Relaxed surfaces of Rh3Mg5 (P4/mmm)

Miller indices refer to the conventional cell with roughly a = 3.1 Å, c = 13.1 Å. A slab's termination, or an adsorbate's site, needn't be the most stable one. Unless it was free, the lattice is the bulk crystal's, which may come from another functional.

A (001) slab (5 Mg and 3 Rh atoms), relaxed in r2SCAN+rVV10 with the first 2 atoms held:
8
Lattice="3.1607 0 0 0 3.1607 0 0 0 25.1728" pbc="T T F"
Mg 0 0 12.147
Rh 1.58 1.58 13.517
Mg 1.58 1.58 7.181
Rh 0 0 8.603
Mg 1.58 1.58 10.054
Mg 0 0 15.081
Rh 1.58 1.58 16.64
Mg 0 0 18.01

A (110) slab (25 Mg and 15 Rh atoms), relaxed in r2SCAN+rVV10:
40
Lattice="4.4699 0 0 0 12.9231 0 0 0 23.2797" pbc="T T F"
Mg 2.235 1.468 7.091
Mg 0 3.519 7.101
Mg 0 9.405 7.101
Mg 2.235 11.455 7.091
Mg 0 6.462 7.219
Rh 0 0 7.275
Rh 2.235 4.93 7.312
Rh 2.235 7.993 7.312
Rh 2.235 0 9.376
Mg 0 1.452 9.408
Mg 2.235 3.499 9.417
Rh 0 4.865 9.408
Rh 0 8.058 9.408
Mg 2.235 9.424 9.417
Mg 0 11.472 9.408
Mg 2.235 6.462 9.48
Rh 0 0 11.64
Mg 2.235 1.426 11.64
Mg 0 3.515 11.64
Rh 2.235 4.868 11.64
Mg 0 6.462 11.64
Rh 2.235 8.055 11.64
Mg 0 9.409 11.64
Mg 2.235 11.497 11.64
Mg 2.235 6.462 13.8
Rh 2.235 0 13.904
Mg 0 1.452 13.871
Mg 2.235 3.499 13.863
Rh 0 4.865 13.872
Rh 0 8.058 13.872
Mg 2.235 9.424 13.863
Mg 0 11.472 13.871
Rh 0 0 16.005
Rh 2.235 4.93 15.968
Rh 2.235 7.993 15.968
Mg 0 6.462 16.061
Mg 2.235 1.468 16.188
Mg 0 3.519 16.179
Mg 0 9.405 16.179
Mg 2.235 11.455 16.188

A (104) slab (25 Mg and 15 Rh atoms), relaxed in r2SCAN+rVV10 with the first 8 atoms held:
40
Lattice="3.1607 0 0 0 18.0788 0 0 0 23.8011" pbc="T T F"
Mg 0 2.291 11.689
Mg 1.58 9.164 11.78
Rh 1.58 0.207 11.86
Rh 0 7.027 11.901
Rh 1.58 13.848 11.941
Mg 0 16.067 11.901
Mg 1.58 4.89 12.021
Mg 0 11.764 12.112
Mg 0 6.778 6.95
Mg 1.58 13.702 7.072
Mg 0 2.643 7.37
Mg 1.58 9.678 7.473
Mg 0 16.47 7.479
Rh 1.58 0.468 7.661
Rh 1.58 4.884 7.667
Rh 0 11.807 7.773
Rh 1.58 2.467 9.621
Mg 0 4.563 9.615
Mg 1.58 7.136 9.642
Rh 0 9.305 9.625
Rh 1.58 16.088 9.601
Mg 0 0.221 9.722
Mg 1.58 11.456 9.727
Mg 0 13.985 9.735
Mg 0 0.07 14.066
Mg 1.58 2.599 14.074
Mg 0 13.834 14.079
Rh 0 4.749 14.176
Mg 1.58 6.919 14.159
Mg 0 9.492 14.186
Rh 1.58 11.588 14.18
Rh 1.58 16.046 14.2
Rh 0 2.247 16.028
Rh 1.58 9.171 16.134
Rh 1.58 13.587 16.14
Mg 1.58 4.377 16.328
Mg 0 15.664 16.322
Mg 0 11.412 16.431
Mg 1.58 0.353 16.729
Mg 0 7.277 16.851

A (201) slab (70 Mg and 42 Rh atoms), relaxed in r2SCAN+rVV10 with the first 42 atoms held:
112
Lattice="6.3213 0 0 0 26.0387 0 0 0 25.3205" pbc="T T F"
Mg 0 8.936 10.663
Mg 3.161 8.936 10.663
Mg 1.58 24.03 10.916
Mg 4.741 24.03 10.916
Rh 0 12.444 11.092
Rh 3.161 12.444 11.092
Mg 1.58 0.857 11.267
Mg 4.741 0.857 11.267
Mg 0 15.952 11.521
Mg 3.161 15.952 11.521
Rh 1.58 4.292 11.687
Rh 4.741 4.292 11.687
Mg 0 18.858 11.876
Mg 3.161 18.858 11.876
Rh 1.58 7.385 12.065
Rh 4.741 7.385 12.065
Mg 0 21.764 12.231
Mg 3.161 21.764 12.231
Mg 1.58 10.819 12.485
Mg 4.741 10.819 12.485
Rh 0 25.271 12.66
Rh 3.161 25.271 12.66
Mg 1.58 13.685 12.835
Mg 4.741 13.685 12.835
Mg 0 2.74 13.089
Mg 3.161 2.74 13.089
Rh 1.58 17.119 13.255
Rh 4.741 17.119 13.255
Mg 0 5.646 13.445
Mg 3.161 5.646 13.445
Rh 1.58 20.212 13.634
Rh 4.741 20.212 13.634
Mg 0 8.553 13.8
Mg 3.161 8.553 13.8
Mg 1.58 23.647 14.054
Mg 4.741 23.647 14.054
Rh 0 12.06 14.229
Rh 3.161 12.06 14.229
Mg 1.58 0.474 14.404
Mg 4.741 0.474 14.404
Mg 0 15.568 14.658
Mg 3.161 15.568 14.658
Mg 3.161 6.465 7.352
Mg 0 6.117 7.453
Mg 0 9.149 7.536
Rh 1.642 21.205 7.605
Rh 4.679 21.205 7.605
Mg 1.583 24.215 7.793
Mg 4.738 24.215 7.793
Mg 1.59 1.357 8.152
Mg 4.732 1.357 8.152
Rh 0 13.046 8.174
Rh 3.161 13.146 8.163
Mg 0 16.109 8.336
Mg 3.161 16.095 8.345
Rh 1.739 4.557 8.622
Rh 4.582 4.557 8.622
Mg 0 19.261 8.719
Mg 3.161 19.239 8.751
Rh 1.564 7.723 8.955
Rh 4.757 7.723 8.955
Mg 1.611 11.234 9.218
Mg 4.711 11.234 9.218
Mg 0 22.183 9.226
Mg 3.161 22.213 9.284
Rh 0 25.632 9.399
Rh 3.161 25.63 9.408
Mg 1.573 14.134 9.834
Mg 4.748 14.134 9.834
Mg 0 3.137 9.925
Rh 1.575 17.402 9.985
Rh 4.746 17.402 9.985
Mg 3.161 3.015 10.06
Mg 0 5.994 10.314
Mg 3.161 6.016 10.346
Rh 1.578 20.564 10.509
Rh 4.743 20.564 10.509
Rh 1.583 3.94 14.811
Rh 4.739 3.94 14.811
Mg 0 18.488 14.974
Mg 3.161 18.51 15.006
Rh 1.586 7.102 15.335
Rh 4.736 7.102 15.335
Mg 0 21.489 15.26
Mg 3.161 21.367 15.396
Mg 1.587 10.371 15.487
Mg 4.734 10.371 15.487
Rh 0 24.913 15.912
Rh 3.161 24.911 15.922
Mg 0 2.291 16.037
Mg 3.161 2.321 16.095
Mg 1.55 13.27 16.103
Mg 4.771 13.27 16.103
Rh 1.597 16.781 16.366
Rh 4.725 16.781 16.366
Mg 3.161 5.243 16.602
Mg 0 5.265 16.57
Rh 1.421 19.947 16.698
Rh 4.9 19.947 16.698
Mg 0 8.409 16.975
Mg 3.161 8.395 16.985
Rh 3.161 11.458 17.147
Rh 0 11.358 17.158
Mg 1.571 23.147 17.168
Mg 4.75 23.147 17.168
Mg 1.577 0.289 17.528
Mg 4.744 0.289 17.528
Rh 1.519 3.299 17.716
Rh 4.803 3.299 17.716
Mg 3.161 15.355 17.784
Mg 3.161 18.387 17.867
Mg 0 18.039 17.969

A (312) slab (55 Mg and 33 Rh atoms), relaxed in r2SCAN+rVV10:
88
Lattice="9.9949 0 0 3.998 13.0768 0 0 0 25.1125" pbc="T T F"
Mg 4.027 9.522 7.077
Mg 2.268 1.331 7.494
Rh 8.707 8.126 7.706
Mg 4.177 6.789 7.819
Mg 6.132 11.489 7.796
Rh 10.73 12.81 7.913
Mg 4.158 3.859 8.049
Mg 10.758 9.921 7.98
Rh 8.771 5.547 8.106
Mg 8.895 1.516 8.239
Rh 6.072 8.572 8.368
Mg 10.992 7 8.618
Rh 8.099 13.017 8.707
Mg 10.926 4.024 8.774
Mg 12.939 11.749 8.804
Rh 6.117 5.42 8.873
Rh 2.922 8.726 9.219
Mg 5.972 1.764 9.341
Mg 8.03 10.067 9.252
Rh 0.975 0.258 9.474
Rh 2.966 5.482 9.704
Mg 7.925 7.155 9.889
Mg 7.984 4.048 10.023
Mg 10.023 11.931 10.112
Mg 4.982 10.094 10.154
Mg 3.017 1.909 10.271
Rh 10.004 8.842 10.351
Rh 7.999 0.525 10.533
Mg 4.978 7.215 10.587
Rh 10.008 5.613 10.699
Mg 4.982 4.279 10.942
Mg 6.96 12.197 10.914
Mg 10.027 2.115 11.191
Mg 12.062 10.216 11.191
Mg 11.999 7.328 11.505
Rh 6.945 8.971 11.47
Rh 4.975 0.708 11.647
Mg 2.016 4.343 11.845
Rh 6.964 5.745 11.84
Mg 4.006 12.392 11.821
Mg 6.966 2.311 12.257
Mg 8.963 10.37 12.271
Rh 4.034 9.012 12.362
Rh 1.999 0.917 12.556
Mg 8.995 7.455 12.556
Mg 9.028 4.54 12.842
Rh 3.962 5.898 12.751
Mg 11.024 12.599 12.856
Mg 3.99 2.518 13.292
Rh 11.026 9.165 13.272
Mg 5.98 10.567 13.267
Rh 9.018 1.125 13.465
Rh 11.046 5.94 13.643
Mg 5.992 7.583 13.607
Mg 5.929 4.694 13.922
Mg 7.964 12.795 13.921
Mg 1.036 2.713 14.198
Mg 13.009 10.632 14.171
Rh 7.983 9.297 14.413
Mg 3.018 7.695 14.526
Rh 5.993 1.308 14.579
Rh 7.987 6.068 14.761
Mg 4.979 13.002 14.841
Mg 7.968 2.979 15
Mg 3.014 4.816 14.958
Mg 10.007 10.862 15.089
Mg 10.066 7.756 15.224
Rh 5.03 9.429 15.408
Rh 3.023 1.575 15.638
Mg 8.021 0.07 15.772
Mg 9.961 4.843 15.86
Rh 5.074 6.185 15.894
Rh 11.874 9.491 16.24
Mg 5.052 3.162 16.308
Mg 7.065 10.886 16.339
Rh 9.892 1.893 16.405
Mg 6.999 7.91 16.494
Rh 11.919 6.338 16.745
Mg 5.098 0.317 16.873
Rh 9.22 9.363 17.006
Mg 7.233 4.989 17.132
Mg 3.838 11.052 17.064
Rh 7.261 2.1 17.199
Mg 1.864 3.421 17.316
Mg 3.819 8.121 17.294
Rh 9.284 6.784 17.406
Mg 1.73 0.502 17.619
Mg 3.969 5.389 18.035

A (322) slab (60 Mg and 36 Rh atoms), relaxed in r2SCAN+rVV10:
96
Lattice="11.396 0 0 -2.6298 13.0415 0 0 0 24.6824" pbc="T T F"
Mg 9.011 9.43 7.18
Mg -0.48 12.062 7.25
Mg 6.417 1.869 7.679
Mg 8.67 6.464 7.696
Rh 1.871 13.003 7.721
Rh 6.503 4.73 7.753
Mg 1.719 9.737 7.913
Mg 8.812 3.54 7.974
Rh -0.45 7.98 7.999
Mg 4.102 11.855 8.098
Rh -0.457 5.158 8.376
Rh 8.685 0.596 8.507
Mg 1.835 6.689 8.492
Mg -0.333 1.804 8.567
Rh 3.905 8.297 8.746
Mg 1.795 3.837 8.756
Mg 6.144 9.671 8.781
Mg 8.236 11.999 8.93
Rh 4.045 5.182 9.135
Rh 1.726 0.396 9.334
Mg 3.89 1.909 9.372
Mg 6.145 6.797 9.405
Rh 8.329 8.448 9.471
Mg -0.874 9.931 9.697
Mg 1.319 12.059 9.944
Mg 6.103 3.781 9.972
Rh 8.289 5.245 10.021
Rh 6.121 0.648 10.101
Mg -0.909 6.939 10.304
Rh 1.317 8.606 10.32
Mg 8.343 2.041 10.554
Mg 10.531 4.027 10.628
Mg 3.525 10.011 10.566
Mg 5.689 12.219 10.713
Rh 1.318 5.44 10.849
Rh 10.53 0.624 11.004
Mg 3.498 7.061 11.057
Rh 5.702 8.713 11.225
Mg 1.306 2.114 11.309
Mg 7.864 10.148 11.431
Mg 3.496 4.146 11.482
Mg -1.337 12.273 11.625
Rh 5.681 5.597 11.78
Rh 3.496 0.771 11.862
Mg 7.883 7.217 11.924
Rh -1.321 8.889 12.076
Mg 5.682 2.152 12.288
Mg 0.886 10.242 12.268
Mg 7.88 4.332 12.414
Mg 3.084 12.421 12.395
Rh 10.087 5.684 12.606
Rh 7.9 0.761 12.82
Mg 0.884 7.357 12.759
Rh 3.085 8.976 12.903
Mg 10.103 2.301 13.057
Mg 5.27 10.428 13.201
Mg 0.902 4.426 13.252
Mg 7.46 12.46 13.373
Rh 3.064 5.861 13.457
Mg 5.268 7.512 13.626
Rh 0.866 0.908 13.678
Rh 7.448 9.134 13.833
Mg 3.077 2.355 13.969
Mg 5.241 4.563 14.116
Mg -1.765 10.546 14.054
Mg 0.423 12.532 14.128
Rh 7.449 5.968 14.363
Mg 9.675 7.635 14.379
Rh 5.275 0.884 14.581
Mg 7.447 2.514 14.738
Rh 0.477 9.328 14.661
Mg 2.663 10.793 14.711
Mg 9.64 4.643 14.985
Rh 0.438 6.125 15.212
Rh 9.67 1.136 15.349
Mg 2.622 7.777 15.277
Mg 4.876 12.665 15.311
Rh 4.721 9.392 15.547
Mg 0.53 2.574 15.753
Mg 2.622 4.902 15.902
Rh 4.861 6.277 15.936
Mg 6.971 10.737 15.927
Mg -2.296 12.769 16.115
Rh 2.711 0.936 16.176
Mg 6.931 7.884 16.19
Rh 9.223 9.416 16.306
Mg 4.664 2.718 16.585
Rh 9.217 6.593 16.684
Mg -0.045 11.033 16.709
Mg 7.047 4.836 16.769
Rh 2.263 9.843 16.929
Rh 6.895 1.57 16.962
Mg 0.096 8.109 16.986
Mg 2.349 12.704 17.003
Mg 9.246 2.512 17.432
Mg -0.245 5.143 17.502

A (221) slab (50 Mg and 30 Rh atoms), relaxed in r2SCAN+rVV10 with the first 30 atoms held:
80
Lattice="4.4699 0 0 2.2349 25.9426 0 0 0 25.293" pbc="T T F"
Rh 4.47 17.568 10.628
Mg 2.235 19.12 10.762
Rh 4.47 20.672 10.896
Mg 2.235 22.037 11.014
Mg 4.47 24.119 11.194
Rh 2.235 25.558 11.319
Mg 2.235 1.053 11.443
Mg 4.47 3.136 11.623
Rh 2.235 4.5 11.741
Mg 4.47 6.052 11.875
Rh 2.235 7.605 12.01
Mg 4.47 8.969 12.128
Mg 2.235 11.052 12.308
Rh 4.47 12.49 12.432
Mg 2.235 13.928 12.556
Mg 4.47 16.011 12.737
Rh 2.235 17.375 12.855
Mg 4.47 18.927 12.989
Rh 2.235 20.48 13.123
Mg 4.47 21.844 13.241
Mg 2.235 23.927 13.421
Rh 4.47 25.365 13.545
Mg 4.47 0.861 13.67
Mg 2.235 2.943 13.85
Rh 4.47 4.308 13.968
Mg 2.235 5.86 14.102
Rh 4.47 7.412 14.236
Mg 2.235 8.777 14.354
Mg 4.47 10.859 14.534
Rh 2.235 12.297 14.659
Mg 4.47 3.698 7.086
Rh 2.235 5.11 7.45
Mg 4.47 6.553 7.467
Mg 4.47 9.455 7.615
Rh 2.235 8.045 7.703
Mg 2.235 11.425 7.786
Mg 2.235 14.348 8.034
Rh 4.47 12.859 8.09
Mg 4.47 16.381 8.224
Rh 2.235 17.755 8.51
Mg 4.47 19.31 8.544
Mg 4.47 22.252 8.726
Rh 2.235 20.842 8.771
Mg 2.235 24.267 8.898
Mg 4.47 1.228 9.176
Rh 4.47 25.7 9.191
Mg 2.235 3.299 9.315
Rh 4.47 4.673 9.491
Mg 2.235 6.273 9.74
Rh 4.47 7.867 9.791
Mg 2.235 9.218 9.946
Mg 4.47 11.238 10.098
Rh 2.235 12.682 10.188
Mg 4.47 14.126 10.342
Mg 2.235 16.19 10.523
Mg 4.47 13.749 14.773
Mg 2.235 15.796 14.938
Rh 4.47 17.148 15.083
Mg 2.235 18.735 15.162
Rh 4.47 20.31 15.348
Mg 2.235 21.664 15.425
Mg 4.47 23.671 15.561
Rh 2.235 25.118 15.804
Mg 2.235 0.647 15.998
Mg 4.47 2.765 16.133
Rh 2.235 4.18 16.096
Mg 4.47 5.686 16.323
Rh 2.235 7.222 16.363
Mg 4.47 8.604 16.647
Mg 2.235 10.639 16.822
Rh 4.47 12.128 16.778
Mg 2.235 13.565 17.068
Rh 2.235 17.009 17.174
Mg 4.47 15.596 17.257
Mg 4.47 18.546 17.408
Rh 2.235 20.117 17.439
Mg 4.47 21.474 17.755
Mg 2.235 23.286 17.94
Rh 4.47 24.672 17.857
Mg 4.47 0.196 18.194

A (221) slab (50 Mg and 30 Rh atoms), relaxed in r2SCAN+rVV10 with the first 30 atoms held:
80
Lattice="4.4699 0 0 2.2349 25.9426 0 0 0 25.3488" pbc="T T F"
Mg 4.47 14.121 10.634
Mg 2.235 16.203 10.814
Rh 4.47 17.568 10.932
Mg 2.235 19.12 11.067
Rh 4.47 20.672 11.201
Mg 2.235 22.037 11.319
Mg 4.47 24.119 11.499
Rh 2.235 25.558 11.623
Mg 2.235 1.053 11.748
Mg 4.47 3.136 11.928
Rh 2.235 4.5 12.046
Mg 4.47 6.052 12.18
Rh 2.235 7.605 12.314
Mg 4.47 8.969 12.432
Mg 2.235 11.052 12.612
Rh 4.47 12.49 12.737
Mg 2.235 13.928 12.861
Mg 4.47 16.011 13.041
Rh 2.235 17.375 13.159
Mg 4.47 18.927 13.293
Rh 2.235 20.48 13.427
Mg 4.47 21.844 13.545
Mg 2.235 23.927 13.726
Rh 4.47 25.365 13.85
Mg 4.47 0.861 13.974
Mg 2.235 2.943 14.154
Rh 4.47 4.308 14.272
Mg 2.235 5.86 14.407
Rh 4.47 7.412 14.541
Mg 2.235 8.777 14.659
Mg 2.235 1.519 7.238
Rh 4.47 0.353 7.386
Mg 4.47 3.388 7.424
Rh 2.235 4.826 7.724
Mg 4.47 6.377 7.752
Mg 4.47 9.339 7.906
Rh 2.235 7.921 7.992
Mg 2.235 11.405 8.086
Mg 2.235 14.34 8.339
Rh 4.47 12.856 8.389
Mg 4.47 16.385 8.522
Rh 2.235 17.772 8.81
Mg 4.47 19.309 8.846
Mg 4.47 22.25 9
Rh 2.235 20.825 9.072
Mg 2.235 24.353 9.179
Rh 4.47 25.809 9.366
Mg 4.47 1.31 9.637
Mg 2.235 3.295 9.737
Rh 4.47 4.635 9.811
Mg 2.235 6.219 10.003
Rh 4.47 7.806 10.086
Mg 2.235 9.166 10.217
Mg 4.47 11.226 10.388
Rh 2.235 12.673 10.487
Mg 4.47 10.849 14.827
Rh 2.235 12.295 14.982
Mg 4.47 13.743 15.076
Mg 2.235 15.783 15.239
Rh 4.47 17.136 15.375
Mg 2.235 18.726 15.451
Rh 4.47 20.304 15.666
Mg 2.235 21.677 15.812
Mg 4.47 23.75 15.964
Rh 2.235 25.211 15.996
Mg 2.235 0.64 16.399
Mg 4.47 2.701 16.444
Rh 2.235 4.156 16.399
Mg 4.47 5.663 16.626
Rh 2.235 7.212 16.668
Mg 4.47 8.592 16.949
Mg 2.235 10.631 17.134
Rh 4.47 12.115 17.079
Mg 2.235 13.56 17.384
Rh 2.235 16.989 17.477
Mg 4.47 15.564 17.554
Mg 4.47 18.48 17.701
Rh 2.235 19.957 17.754
Mg 4.47 21.362 18.08
Mg 2.235 23.897 18.12

A (111) slab (25 Mg and 15 Rh atoms), relaxed in r2SCAN+rVV10 with the first 15 atoms held:
40
Lattice="4.4699 0 0 2.2349 13.1149 0 0 0 24.995" pbc="T T F"
Rh 4.47 3.689 10.454
Mg 2.235 5.224 10.719
Rh 4.47 6.76 10.985
Mg 2.235 8.109 11.218
Mg 4.47 10.169 11.574
Rh 2.235 11.591 11.82
Mg 4.47 13.014 12.066
Mg 4.47 1.959 12.423
Rh 2.235 3.308 12.656
Mg 4.47 4.844 12.922
Rh 2.235 6.379 13.187
Mg 4.47 7.729 13.421
Mg 2.235 9.788 13.777
Rh 4.47 11.211 14.023
Mg 2.235 12.633 14.269
Mg 4.47 11.202 7.123
Mg 2.235 0.911 7.619
Rh 2.235 12.631 7.582
Mg 4.47 2.693 7.963
Rh 2.235 4.014 8.358
Mg 4.47 5.578 8.521
Rh 2.235 7.073 8.875
Mg 4.47 8.478 8.959
Mg 2.235 10.569 9.273
Rh 4.47 12.022 9.59
Mg 4.47 0.327 9.954
Mg 2.235 2.329 10.26
Mg 2.235 1.528 14.574
Rh 4.47 2.866 14.846
Mg 2.235 4.446 15.034
Rh 4.47 6.022 15.417
Mg 2.235 7.371 15.707
Mg 4.47 9.421 16.024
Rh 2.235 10.892 16.133
Mg 4.47 12.284 16.542
Mg 4.47 1.097 16.878
Rh 2.235 2.509 16.91
Mg 4.47 3.977 17.271
Rh 2.235 5.415 17.418
Mg 4.47 6.794 17.894

A (216) slab (45 Mg and 27 Rh atoms), relaxed in r2SCAN+rVV10:
72
Lattice="7.0675 0 0 -2.827 15.4575 0 0 0 24.6431" pbc="T T F"
Mg 4.332 12.172 7.167
Mg 3.595 2.902 7.387
Mg 6.263 0.06 7.475
Rh 2.203 10.681 7.733
Rh 1.431 1.289 7.837
Mg -0.038 9.245 7.754
Mg 2.753 6.192 7.892
Rh 4.975 7.461 8.184
Mg 1.361 13.039 8.154
Mg 0.649 3.694 8.425
Rh -0.717 11.593 8.719
Rh 5.635 2.128 8.848
Mg 3.558 0.545 9.023
Mg 4.301 9.912 9.002
Rh 2.114 8.325 9.163
Mg -1.476 14.079 9.241
Mg 0.06 6.719 9.306
Mg 4.933 4.714 9.562
Rh 3.532 12.444 9.646
Rh 2.825 3.044 9.882
Mg 0.708 1.442 10.225
Mg 1.404 10.818 10.18
Rh -0.68 9.044 10.367
Mg 2.852 14.813 10.546
Mg 4.232 7.506 10.56
Rh 0.672 13.391 10.694
Mg 2.137 5.436 10.922
Rh -0.015 3.912 11.034
Mg 4.932 2.318 11.3
Mg -1.439 11.607 11.251
Rh 3.54 9.857 11.572
Mg 1.44 8.332 11.654
Mg 2.825 0.183 11.817
Rh -2.113 14.139 11.877
Mg -0.684 6.227 12.178
Rh 4.24 4.653 12.322
Mg 2.827 12.382 12.322
Mg 2.097 3.08 12.465
Mg -1.412 9.123 12.826
Rh 0.7 10.624 12.766
Mg -0.027 0.974 12.989
Rh 2.114 14.906 13.071
Mg 3.549 6.989 13.343
Mg 0.026 13.157 13.392
Rh 1.429 5.394 13.61
Mg 6.344 3.871 13.721
Rh 4.982 11.373 13.949
Mg 4.249 1.801 14.083
Mg 2.802 9.951 14.097
Rh 2.094 0.262 14.276
Mg 0.705 7.865 14.418
Mg 4.249 13.946 14.463
Rh 5.656 6.262 14.761
Rh 2.122 12.32 14.997
Mg 3.548 4.592 15.081
Mg 1.354 2.587 15.338
Mg 0.063 10.685 15.402
Rh 6.367 0.982 15.48
Mg 4.923 8.761 15.621
Mg 1.353 14.852 15.641
Rh 2.846 7.178 15.795
Rh -0.696 13.171 15.924
Mg 0.764 5.612 16.218
Rh 3.506 1.846 16.459
Mg 4.293 11.724 16.489
Mg 5.728 3.115 16.751
Rh -0.018 8.018 16.806
Mg 1.451 0.061 16.889
Rh 3.451 14.083 16.91
Mg 2.218 9.247 17.168
Mg 4.886 6.405 17.257
Mg 1.322 12.592 17.476
